Relaxed structures from a DFT study of N on O's site in amorphous In-Ga oxide (In:Ga = 1:5)

They can include metastable forms and reference structures, such as a clean host or a free molecule. Learned potentials proposed many of the starting structures, and made any amorphous part.

A periodic cell (Ga60In12NO107, charge -1), relaxed in HSE06:
180
Lattice="12.9709 0 0 0 12.9709 0 0 0 12.9709" pbc="T T T"
O 7.555 8.25 0.085
Ga 6.596 12.89 0.094
Ga 0.209 3.124 0.338
O 6.263 5.197 0.327
Ga 11.844 7.778 0.348
O 9.335 10.689 0.252
Ga 3.991 1.125 0.381
O 12.871 6.261 0.385
O 2.492 7.557 0.445
O 12.799 9.366 0.351
Ga 9.131 1.98 0.543
O 12.925 11.861 0.537
O 10.21 5.447 0.637
Ga 4.712 6.197 0.566
O 2.745 12.819 0.591
Ga 1.048 0.352 0.722
O 1.658 4.222 0.828
O 8.017 3.337 1.056
Ga 4.922 10.889 1.335
In 5.939 3.369 1.448
O 11.936 3.701 1.56
O 5.235 12.78 1.579
O 0.39 1.651 1.824
O 3.86 2.293 1.877
Ga 11.859 5.535 1.918
Ga 12.965 10.496 1.93
O 5.043 7.392 2.046
In 8.902 4.845 2.147
O 4.361 4.903 2.148
O 11.268 7.459 2.101
Ga 9.594 10.707 2.069
O 9.924 1.755 2.19
Ga 2.812 3.789 2.229
In 7.009 8.302 2.18
In 2.727 8.284 2.377
O 3.477 10.208 2.416
Ga 11.739 2.145 2.614
O 6.22 10.208 2.62
O 8.273 6.724 2.724
O 8.903 9.19 2.782
O 11.301 10.686 2.757
O 0.827 9.04 2.891
O 0.96 11.766 3.008
O 8.678 12.054 2.981
O 6.265 2.346 3.215
O 0.333 6.03 3.154
In 4.849 0.899 3.424
O 11.458 0.452 3.521
O 10.592 5.238 3.465
Ga 9.809 7.638 3.471
Ga 4.772 6.299 3.615
Ga 9.624 0.539 3.706
Ga 12.795 7.704 3.719
Ga 2.567 11.159 3.703
O 2.993 6.808 3.75
Ga 7.179 11.224 3.813
O 7.701 4.515 3.939
O 2.153 3.956 3.985
Ga 0.117 0.011 4.128
O 12.11 2.885 4.308
O 3.526 12.57 4.308
O 6.244 7.433 4.515
O 11.273 8.31 4.481
O 1.324 1.26 4.596
Ga 7.239 2.915 4.635
Ga 1.607 5.765 4.589
O 6.271 12.644 4.59
O 8.718 1.767 4.77
Ga 7.559 6.121 4.849
In 11.331 10.308 4.831
Ga 11.319 4.408 4.909
O 3.977 2.077 5.099
Ga 0.846 2.97 5.138
O 5.002 5.163 5.061
O 9.115 7.086 5.222
O 7.738 10.282 5.286
O 2.158 10.407 5.315
O 0.758 7.261 5.433
O 12.416 11.928 5.534
Ga 3.831 3.818 5.567
Ga 2.87 0.7 5.705
O 0.033 4.784 5.687
O 9.639 12.537 5.694
O 2.587 5.196 6.206
O 6.734 2.266 6.33
In 6.622 8.814 6.263
O 5.201 10.386 6.348
Ga 5.726 12.165 6.302
Ga 8.184 0.941 6.364
O 3.29 8.171 6.417
O 10.348 4.262 6.512
O 10.196 9.92 6.499
O 7.78 5.468 6.609
O 12.773 9.499 6.552
Ga 3.473 10.018 6.631
Ga 1.428 8.467 6.748
Ga 9.564 6.087 6.83
Ga 8.697 11.028 6.814
Ga 0.845 11.187 6.83
O 1.684 12.842 6.808
O 1.603 2.675 6.873
In 4.197 6.402 6.939
Ga 11.111 12.721 6.876
O 11.306 6.824 7.014
O 11.699 1.519 7.052
Ga 12.946 5.992 7.146
O 4.274 12.953 7.082
O 7.342 12.462 7.175
Ga 11.277 8.639 7.269
O 4.414 3.839 7.415
Ga 10.5 2.778 7.627
O 5.902 7.372 7.563
O 9.046 1.585 7.876
Ga 5.88 2.847 7.899
O 7.749 9.8 7.911
N 2.068 10.11 7.874
In 0.626 1.127 8.047
O 0.905 7.333 8.149
O 12.522 12.059 8.057
In 2.321 4.171 8.204
O 9.892 11.965 8.243
In 7.181 6.067 8.547
O 0.199 4.788 8.572
O 9.156 6.739 8.6
O 7.147 3.929 8.784
O 3.31 5.991 8.84
Ga 3.939 0.152 8.913
O 5.214 1.556 9.13
O 11.12 8.873 9.103
Ga 8.922 0.28 9.365
O 2.307 0.82 9.387
O 10.346 3.176 9.442
In 11.502 10.93 9.406
Ga 2.074 7.093 9.591
Ga 7.715 10.088 9.683
Ga 2.272 10.386 9.69
O 12.916 1.876 9.841
Ga 8.508 3.219 9.829
O 3.841 11.466 9.89
Ga 10.14 7.53 10.057
O 2.31 3.609 10.198
O 7.77 1.597 10.292
Ga 12.697 5.177 10.319
O 8.32 11.702 10.397
O 2.666 8.654 10.453
O 6.103 9.657 10.529
O 0.619 10.75 10.491
O 10.329 0.478 10.628
O 10.993 5.901 10.6
O 6.712 6.474 10.559
O 8.616 8.73 10.616
Ga 1.708 1.89 10.774
Ga 11.341 2.097 10.762
Ga 5.952 1.716 10.877
O 5.569 3.641 11.006
O 1.133 6.242 10.955
O 8.552 4.434 11.228
Ga 3.746 3.836 11.344
Ga 5.106 11.078 11.35
O 11.032 11.025 11.375
O 5.611 12.901 11.375
Ga 6.524 8.082 11.489
O 12.317 3.916 11.64
Ga 6.818 4.936 11.578
Ga 9.522 12.104 11.842
O 3.393 2.078 11.857
Ga 10.381 4.624 11.999
O 10.587 8.079 12.039
Ga 3.403 8.595 12.148
Ga 12.716 10.733 12.081
O 0.665 1.604 12.295
O 10.296 2.658 12.255
O 4.934 7.617 12.28
O 3.48 5.335 12.358
Ga 9.092 9.029 12.432
O 3.892 10.284 12.611
Ga 1.653 5.925 12.787
O 8.456 0.314 12.964
O 5.872 1.772 12.964
O 6.279 11.053 12.958

A periodic cell (Ga60In12O108), relaxed in r2SCAN:
180
Lattice="12.9709 0 0 0 12.9709 0 0 0 12.9709" pbc="T T T"
O 8.461 0.302 0.015
O 5.871 1.752 0.045
O 6.286 11.025 0.045
O 7.555 8.215 0.12
Ga 0.2 3.318 0.185
Ga 6.604 12.872 0.153
O 12.82 9.31 0.334
O 9.289 10.682 0.253
Ga 3.995 1.093 0.436
O 6.287 5.216 0.375
O 12.87 6.197 0.384
O 2.474 7.579 0.437
Ga 11.852 7.729 0.361
Ga 9.131 1.974 0.542
Ga 4.722 6.197 0.577
O 12.956 11.82 0.55
O 2.745 12.779 0.598
O 10.268 5.354 0.673
Ga 1.058 0.326 0.826
O 1.698 4.24 0.823
O 8.005 3.335 1.021
Ga 4.904 10.873 1.382
In 5.937 3.36 1.49
O 12.078 3.577 1.597
O 5.224 12.759 1.635
O 3.83 2.252 1.936
Ga 11.861 5.439 1.935
Ga 0.026 10.43 1.918
O 5.006 7.384 2.073
O 11.284 7.418 2.135
Ga 9.57 10.732 2.063
O 9.901 1.783 2.21
In 8.883 4.82 2.164
O 4.356 4.882 2.172
In 6.994 8.292 2.216
O 0.382 1.224 2.258
Ga 2.805 3.766 2.256
In 2.761 8.235 2.393
O 3.478 10.177 2.479
Ga 11.721 2.066 2.648
O 8.3 6.724 2.75
O 6.193 10.191 2.678
O 11.3 10.665 2.683
O 8.892 9.212 2.806
O 0.841 8.967 2.88
O 8.631 12.065 2.98
O 0.335 5.954 3.13
O 0.964 11.61 3.095
O 6.266 2.303 3.244
In 4.826 0.868 3.492
O 10.599 5.15 3.462
Ga 9.807 7.685 3.501
O 11.347 0.392 3.638
Ga 4.772 6.259 3.643
Ga 12.742 7.65 3.633
Ga 9.547 0.559 3.728
O 2.997 6.786 3.824
Ga 2.571 11.081 3.801
Ga 7.169 11.215 3.848
Ga 0.156 0.093 3.921
O 7.643 4.513 3.928
O 2.161 3.899 4.029
O 12.112 2.825 4.34
O 3.521 12.498 4.405
O 6.237 7.421 4.518
O 11.296 8.358 4.498
Ga 1.587 5.698 4.577
Ga 7.195 2.924 4.678
O 6.282 12.635 4.662
O 1.318 1.192 4.79
O 8.701 1.802 4.814
Ga 7.573 6.121 4.845
In 11.328 10.389 4.761
Ga 11.308 4.346 4.928
O 4.993 5.124 5.097
O 3.98 2.033 5.166
Ga 0.82 2.909 5.233
O 9.119 7.112 5.242
O 7.755 10.281 5.32
O 0.709 7.203 5.354
O 2.162 10.329 5.459
O 12.466 11.954 5.511
Ga 3.791 3.787 5.587
O 0.027 4.734 5.714
O 9.604 12.536 5.725
Ga 2.876 0.654 5.802
O 2.556 5.192 6.24
In 6.67 8.785 6.291
Ga 8.169 0.945 6.399
O 6.699 2.249 6.366
Ga 5.753 12.156 6.379
O 10.345 4.258 6.54
O 10.281 9.97 6.5
O 5.224 10.368 6.472
O 7.781 5.461 6.606
O 3.262 8.187 6.617
Ga 1.414 8.367 6.571
O 12.886 9.495 6.651
Ga 9.569 6.091 6.844
Ga 3.504 10.013 6.753
Ga 8.734 11.029 6.841
Ga 0.81 11.205 6.798
Ga 11.141 12.723 6.831
O 1.605 2.643 6.975
In 4.21 6.339 6.972
O 11.32 6.828 7.013
O 1.776 12.761 6.982
O 11.72 1.517 7.111
Ga 12.939 5.955 7.165
O 4.307 12.95 7.152
Ga 11.316 8.65 7.263
O 7.359 12.462 7.268
O 4.399 3.848 7.447
O 5.887 7.37 7.591
Ga 10.5 2.772 7.652
O 9.023 1.612 7.912
Ga 5.859 2.839 7.934
O 7.814 9.758 7.924
O 2.14 10.253 8.009
In 0.633 1.081 8.143
O 0.936 7.342 8.096
O 12.522 12.035 8.062
O 9.891 11.976 8.247
In 2.319 4.154 8.277
O 0.186 4.779 8.599
In 7.174 6.05 8.564
O 9.148 6.739 8.601
O 7.134 3.92 8.805
O 3.324 5.972 8.895
Ga 3.946 0.167 8.974
O 11.117 8.868 9.104
O 5.196 1.577 9.192
Ga 8.87 0.254 9.36
In 11.447 10.945 9.412
O 2.308 0.785 9.504
O 10.357 3.171 9.475
Ga 2.089 7.128 9.564
Ga 7.713 10.062 9.693
Ga 8.5 3.199 9.825
Ga 2.3 10.465 9.831
O 3.883 11.463 9.923
O 12.92 1.772 9.988
Ga 10.12 7.54 10.055
O 7.766 1.585 10.33
O 2.26 3.602 10.29
Ga 12.693 5.254 10.318
O 2.69 8.691 10.434
O 8.297 11.678 10.407
O 6.101 9.639 10.545
O 0.617 10.777 10.499
O 10.298 0.429 10.624
O 10.97 5.915 10.594
O 6.712 6.457 10.584
O 8.61 8.708 10.642
Ga 11.285 2.032 10.764
Ga 5.955 1.71 10.938
Ga 1.711 1.858 10.895
O 1.128 6.317 10.95
O 5.573 3.635 11.06
O 8.559 4.423 11.234
Ga 3.745 3.828 11.384
O 11.017 10.983 11.399
Ga 5.143 11.064 11.397
O 5.633 12.884 11.419
Ga 6.537 8.066 11.511
O 12.321 3.975 11.611
Ga 6.827 4.928 11.62
O 3.404 2.065 11.913
Ga 9.5 12.078 11.854
Ga 10.361 4.623 11.975
O 10.575 8.04 12.076
Ga 12.707 10.706 12.092
Ga 3.409 8.604 12.152
O 10.332 2.647 12.273
O 3.496 5.365 12.35
O 4.941 7.633 12.309
O 0.69 1.667 12.504
Ga 9.09 9.003 12.467
O 3.876 10.296 12.631
Ga 1.677 5.961 12.778
